Relaxed structures: P21212 Pd7Se4(100) on I-42m Cu2WS4(001)

1 cell of Pd7Se4(100) on 2 of Cu2WS4(001), with [001] along [100]; the film is strained by +4.8% and +1.6% in the plane and −4.6% along its normal. The learned potential PET-MAD placed the film on the substrate, for up to three pairs of terminations. DFT then relaxed up to 6 Å on each side of the interface, with the rest of the substrate held and the rest of the film rigid, and the same atoms of each slab alone.

The interface (16 Cu, 28 Pd, 32 S, 16 Se and 8 W atoms), relaxed in r2SCAN+rVV10:
100
Lattice="5.3975 0 0 0 10.7949 0 0 0 44.8" pbc="T T F"
S 1.407 1.408 6.55
S 3.988 3.987 6.55
S 1.407 6.806 6.55
S 3.988 9.384 6.55
Cu 2.697 0 7.849
W 2.698 2.698 7.838
Cu 2.697 5.398 7.849
W 2.698 8.096 7.838
Cu 0 2.694 7.853
Cu 0 8.092 7.853
S 3.982 1.41 9.136
S 1.409 3.984 9.136
S 3.982 6.807 9.136
S 1.409 9.381 9.136
S 1.288 1.288 11.668
S 4.109 4.109 11.668
S 1.288 6.686 11.668
S 4.109 9.507 11.668
W 0 0 12.957
Cu 2.699 0 12.957
Cu 0 2.699 12.957
W 0 5.397 12.957
Cu 2.699 5.397 12.957
Cu 0 8.096 12.957
S 4.109 1.288 14.246
S 1.288 4.109 14.246
S 4.109 6.686 14.246
S 1.288 9.507 14.246
S 1.411 1.411 16.72
S 3.987 3.987 16.72
S 1.411 6.808 16.72
S 3.987 9.384 16.72
Cu 2.699 0 18.009
Cu 0 2.699 18.009
W 2.699 2.699 18.009
Cu 2.699 5.397 18.009
Cu 0 8.096 18.009
W 2.699 8.096 18.009
S 3.987 1.411 19.298
S 1.411 3.987 19.298
S 3.987 6.808 19.298
S 1.411 9.384 19.298
S 1.215 1.122 21.672
S 4.192 4.258 21.674
S 1.373 6.829 21.934
S 3.994 9.347 21.923
Cu 5.379 2.671 22.791
W 0.126 5.385 23.09
Cu 2.838 5.469 23.062
Cu 2.575 10.734 23.086
W 5.282 10.768 23.06
Cu 5.359 8.066 23.293
S 1.5 3.9 24.067
S 3.95 1.451 24.167
S 1.166 9.535 24.519
S 4.242 6.552 24.606
Pd 0.588 5.103 25.831
Pd 4.91 10.777 25.852
Se 1.312 1.602 26.416
Pd 4.513 2.763 26.474
Pd 2.967 6.838 26.702
Se 2.828 4.357 27.141
Se 3.738 9.186 27.339
Pd 1.218 9.147 27.356
Pd 3.012 0.858 27.924
Pd 4.766 5.362 28.219
Pd 1.167 3.078 28.445
Se 1.226 6.912 28.551
Pd 4.814 8.397 29.423
Se 4.823 1.571 29.495
Pd 1.209 10.749 29.81
Pd 3.032 6.327 30.133
Se 2.15 3.908 30.619
Pd 4.811 3.887 30.657
Se 2.959 9.329 30.68
Pd 3.052 1.549 31.219
Pd 1.193 7.918 31.486
Se 4.786 6.296 31.841
Pd 4.848 10.241 31.908
Pd 1.18 4.838 32.735
Se 1.249 0.898 32.799
Pd 4.84 2.518 33.161
Pd 2.984 6.94 33.424
Se 3.166 4.077 33.92
Pd 1.203 9.287 33.989
Se 3.788 9.313 33.975
Pd 2.976 0.878 34.523
Pd 4.94 5.441 34.801
Pd 1.371 3.09 35.163
Se 1.258 7.081 35.267
Se 4.928 1.589 35.925
Pd 4.638 8.529 36.113
Pd 1.077 10.621 36.457
Pd 3.192 6.256 36.722
Pd 4.995 3.901 37.17
Pd 2.981 1.486 37.383
Se 2.238 3.841 37.352
Se 2.999 9.657 37.585
Pd 1.26 7.858 37.741
Se 5.023 6.123 38.268

The strained slab of P21212 Pd7Se4(100) alone (28 Pd and 16 Se atoms), relaxed in r2SCAN+rVV10:
44
Lattice="5.3975 0 0 0 10.7949 0 0 0 25.6" pbc="T T F"
Se 3.798 8.785 6.652
Se 1.242 0.801 6.811
Pd 1.034 4.813 6.859
Pd 4.953 2.493 7.088
Pd 2.93 6.728 7.541
Se 3.093 4.002 7.752
Pd 5.139 10.168 8.091
Pd 2.945 1.164 8.499
Pd 2.4 9.249 8.575
Pd 4.806 5.305 8.925
Pd 1.161 3.104 9.149
Se 1.191 6.895 9.235
Pd 4.744 8.323 10.023
Se 4.74 1.664 10.109
Pd 1.121 0.047 10.438
Pd 2.987 6.268 10.792
Se 2.906 9.356 11.23
Se 2.137 3.882 11.274
Pd 4.766 3.897 11.338
Pd 3.017 1.545 11.848
Pd 1.158 7.915 12.116
Se 4.75 6.293 12.471
Pd 4.812 10.238 12.538
Se 1.214 0.894 13.429
Pd 1.145 4.835 13.365
Pd 4.805 2.515 13.791
Pd 2.948 6.937 14.053
Se 3.13 4.073 14.55
Pd 1.168 9.283 14.618
Se 3.752 9.31 14.604
Pd 2.94 0.875 15.152
Pd 4.904 5.438 15.431
Pd 1.335 3.087 15.792
Se 1.223 7.077 15.897
Se 4.893 1.585 16.555
Pd 4.603 8.526 16.742
Pd 1.042 10.617 17.087
Pd 3.156 6.252 17.352
Pd 4.96 3.898 17.799
Pd 2.945 1.482 18.012
Se 2.203 3.837 17.982
Se 2.963 9.653 18.214
Pd 1.225 7.855 18.37
Se 4.988 6.119 18.898

The interface (16 Cu, 28 Pd, 32 S, 16 Se and 8 W atoms), relaxed in r2SCAN+rVV10:
100
Lattice="5.3975 0 0 0 10.7949 0 0 0 44.8" pbc="T T F"
S 1.407 1.408 6.575
S 3.988 3.987 6.575
S 1.407 6.806 6.575
S 3.988 9.384 6.575
Cu 2.697 0 7.874
Cu 0 2.694 7.878
W 2.698 2.698 7.862
Cu 2.697 5.398 7.874
Cu 0 8.092 7.878
W 2.698 8.096 7.862
S 3.982 1.41 9.161
S 1.409 3.984 9.161
S 3.982 6.807 9.161
S 1.409 9.381 9.161
S 1.288 1.288 11.693
S 4.109 4.109 11.693
S 1.288 6.686 11.693
S 4.109 9.507 11.693
W 0 0 12.982
Cu 2.699 0 12.982
Cu 0 2.699 12.982
W 0 5.397 12.982
Cu 2.699 5.397 12.982
Cu 0 8.096 12.982
S 4.109 1.288 14.271
S 1.288 4.109 14.271
S 4.109 6.686 14.271
S 1.288 9.507 14.271
S 1.411 1.411 16.745
S 3.987 3.987 16.745
S 1.411 6.808 16.745
S 3.987 9.384 16.745
Cu 2.699 0 18.034
Cu 0 2.699 18.034
W 2.699 2.699 18.034
Cu 2.699 5.397 18.034
Cu 0 8.096 18.034
W 2.699 8.096 18.034
S 3.987 1.411 19.323
S 1.411 3.987 19.323
S 3.987 6.808 19.323
S 1.411 9.384 19.323
S 1.313 1.252 21.773
S 4.119 4.068 21.764
S 1.316 6.681 21.809
S 4.151 9.475 21.806
Cu 0.045 2.685 23.033
Cu 2.737 10.77 23.02
Cu 2.711 5.349 23.067
W 0.012 5.359 23.052
Cu 5.391 8.049 23.115
W 0.045 10.767 23.101
S 4.089 1.349 24.279
S 1.395 9.429 24.323
S 1.296 4.115 24.436
S 4.122 6.584 24.407
Pd 0.404 10.72 26.094
Pd 4.027 2.618 26.189
Se 3.968 9.091 26.335
Pd 2.043 4.582 26.642
Se 2.115 1.401 27.107
Pd 4.118 6.753 27.137
Se 1.302 6.929 27.132
Pd 2.15 9.348 27.84
Pd 0.508 2.805 28.125
Se 4.001 4.357 28.191
Pd 4.101 0.472 28.279
Pd 0.468 5.788 29.158
Se 0.387 9.847 29.429
Pd 4.007 8.174 29.62
Pd 2.309 3.783 29.934
Se 3.159 1.393 30.427
Se 2.294 6.709 30.448
Pd 0.472 1.364 30.506
Pd 2.258 9.824 31.026
Pd 4.121 5.393 31.296
Se 0.521 3.768 31.647
Pd 0.464 7.713 31.705
Pd 4.12 2.318 32.543
Se 4.061 9.166 32.599
Pd 0.46 10.79 32.961
Pd 2.321 4.418 33.228
Se 2.168 1.497 33.744
Se 1.506 6.782 33.765
Pd 4.088 6.754 33.783
Pd 2.271 9.152 34.289
Pd 0.426 2.889 34.635
Pd 3.972 0.512 34.983
Se 4.067 4.498 35.027
Pd 0.639 5.865 35.843
Se 0.406 9.817 35.809
Pd 4.046 8.195 36.166
Pd 2.259 3.728 36.603
Pd 0.343 1.351 37.011
Se 3.179 1.342 37.158
Se 2.472 6.784 37.309
Pd 2.244 9.844 37.365
Pd 4.294 5.184 37.752
Pd 0.413 7.684 38.033
Se 0.51 3.467 38.237

The strained slab of P21212 Pd7Se4(100) alone (28 Pd and 16 Se atoms), relaxed in r2SCAN+rVV10:
44
Lattice="5.3975 0 0 0 10.7949 0 0 0 25.6" pbc="T T F"
Se 3.893 8.841 6.654
Pd 0.141 10.552 7.018
Pd 3.899 2.572 7.17
Se 2.125 1.065 7.603
Pd 2.204 4.717 7.814
Se 1.258 6.955 7.762
Pd 4.216 6.795 7.941
Pd 2.181 9.252 8.327
Pd 0.696 2.625 8.742
Se 4.258 4.25 9.021
Pd 4.075 0.412 9.09
Pd 0.58 5.821 9.9
Se 0.52 9.824 10.069
Pd 4.105 8.216 10.327
Pd 2.407 3.727 10.643
Pd 0.541 1.339 11.19
Se 3.149 1.354 11.173
Se 2.409 6.744 11.177
Pd 2.327 9.784 11.737
Pd 4.19 5.353 12.007
Se 0.59 3.728 12.358
Pd 0.533 7.672 12.416
Pd 4.189 2.277 13.254
Se 4.13 9.125 13.31
Pd 0.529 10.75 13.672
Pd 2.39 4.378 13.939
Se 2.237 1.457 14.455
Se 1.575 6.741 14.476
Pd 4.157 6.714 14.494
Pd 2.34 9.111 15
Pd 0.495 2.849 15.346
Pd 4.041 0.472 15.694
Se 4.136 4.458 15.738
Se 0.475 9.777 16.52
Pd 0.708 5.825 16.553
Pd 4.115 8.154 16.877
Pd 2.327 3.687 17.314
Pd 0.412 1.311 17.722
Se 3.248 1.302 17.869
Se 2.541 6.744 18.02
Pd 2.313 9.803 18.076
Pd 4.363 5.144 18.463
Pd 0.482 7.644 18.744
Se 0.579 3.427 18.948

The interface (16 Cu, 28 Pd, 32 S, 16 Se and 8 W atoms), relaxed in r2SCAN+rVV10:
100
Lattice="5.3975 0 0 0 10.7949 0 0 0 44.8" pbc="T T F"
S 1.407 1.408 6.632
S 3.988 3.987 6.632
S 1.407 6.806 6.632
S 3.988 9.384 6.632
Cu 2.697 0 7.931
Cu 0 2.694 7.935
W 2.698 2.698 7.919
Cu 2.697 5.398 7.931
Cu 0 8.092 7.935
W 2.698 8.096 7.919
S 3.982 1.41 9.218
S 1.409 3.984 9.218
S 3.982 6.807 9.218
S 1.409 9.381 9.218
S 1.288 1.288 11.75
S 4.109 4.109 11.75
S 1.288 6.686 11.75
S 4.109 9.507 11.75
W 0 0 13.039
Cu 2.699 0 13.039
Cu 0 2.699 13.039
W 0 5.397 13.039
Cu 2.699 5.397 13.039
Cu 0 8.096 13.039
S 4.109 1.288 14.327
S 1.288 4.109 14.327
S 4.109 6.686 14.327
S 1.288 9.507 14.327
S 1.411 1.411 16.802
S 3.987 3.987 16.802
S 1.411 6.808 16.802
S 3.987 9.384 16.802
Cu 2.699 0 18.091
Cu 0 2.699 18.091
W 2.699 2.699 18.091
Cu 2.699 5.397 18.091
Cu 0 8.096 18.091
W 2.699 8.096 18.091
S 3.987 1.411 19.38
S 1.411 3.987 19.38
S 3.987 6.808 19.38
S 1.411 9.384 19.38
S 4.077 4.024 21.847
S 1.265 6.678 21.836
S 1.33 1.283 21.911
S 4.134 9.514 21.886
Cu 2.668 5.361 23.097
W 5.364 5.359 23.092
Cu 2.748 0.001 23.177
Cu 0.007 2.679 23.177
Cu 5.37 8.053 23.162
W 0.046 10.77 23.186
S 1.271 4.117 24.448
S 4.077 6.593 24.44
S 1.374 9.418 24.409
S 4.156 1.298 24.504
Pd 0.226 0.036 26.097
Se 3.839 9.092 26.447
Pd 1.938 4.355 26.693
Se 1.968 1.718 26.903
Pd 3.866 6.684 27.136
Se 1.233 6.781 27.068
Pd 1.883 9.41 27.77
Pd 0.085 2.765 27.911
Pd 3.777 0.601 28.183
Se 3.78 4.404 28.351
Pd 0.212 5.925 29.16
Se 0.09 9.974 29.287
Pd 3.736 8.305 29.528
Pd 1.911 3.83 29.846
Pd 0.145 1.452 30.398
Se 2.794 1.457 30.35
Se 2.015 6.883 30.412
Pd 1.878 9.886 30.972
Pd 3.768 5.456 31.22
Se 0.168 3.831 31.571
Pd 0.111 7.776 31.629
Pd 3.766 2.381 32.467
Se 3.708 9.229 32.523
Pd 0.106 0.058 32.885
Pd 1.968 4.481 33.152
Se 1.886 1.469 33.715
Se 1.099 6.872 33.714
Pd 3.693 6.876 33.717
Pd 1.922 9.163 34.238
Pd 0.119 2.933 34.549
Se 3.744 4.583 34.835
Pd 3.647 0.404 34.989
Pd 0.198 5.97 35.779
Se 0.094 9.792 35.768
Pd 3.832 8.097 36.177
Pd 1.358 1.353 36.511
Pd 1.994 4.036 36.491
Pd 4.118 2.289 36.872
Se 2.188 6.653 37.29
Pd 1.9 9.482 37.347
Pd 4.133 5.153 37.872
Se 2.967 0.659 38.179
Se 0.398 3.427 38.175
Pd 0.127 7.499 38.171

The strained slab of P21212 Pd7Se4(100) alone (28 Pd and 16 Se atoms), relaxed in r2SCAN+rVV10:
44
Lattice="5.3975 0 0 0 10.7949 0 0 0 25.6" pbc="T T F"
Se 3.917 9.013 6.733
Pd 0.189 10.735 7.182
Se 1.953 1.703 7.446
Pd 1.901 4.405 7.568
Se 1.171 6.777 7.688
Pd 3.94 6.822 7.872
Pd 2.094 9.21 8.296
Pd 0.054 2.718 8.556
Pd 3.654 0.597 8.889
Se 3.828 4.424 9.049
Pd 0.266 5.927 9.839
Se 0.18 9.914 9.803
Pd 3.812 8.303 10.236
Pd 1.909 3.788 10.497
Pd 0.145 1.369 11.021
Se 2.741 1.395 11.028
Se 2.075 6.877 11.092
Pd 1.882 9.817 11.612
Pd 3.784 5.383 11.88
Se 0.184 3.758 12.232
Pd 0.128 7.702 12.29
Pd 3.783 2.307 13.128
Se 3.724 9.155 13.184
Pd 0.123 10.78 13.546
Pd 1.984 4.408 13.813
Se 1.903 1.396 14.375
Se 1.116 6.799 14.375
Pd 3.71 6.803 14.378
Pd 1.939 9.09 14.899
Pd 0.136 2.86 15.209
Se 3.761 4.51 15.496
Pd 3.664 0.331 15.649
Pd 0.214 5.897 16.44
Se 0.111 9.719 16.428
Pd 3.848 8.023 16.838
Pd 1.374 1.28 17.172
Pd 2.011 3.963 17.152
Pd 4.135 2.216 17.532
Se 2.205 6.58 17.951
Pd 1.917 9.408 18.008
Pd 4.149 5.08 18.533
Se 2.983 0.586 18.84
Se 0.415 3.354 18.836
Pd 0.143 7.426 18.831
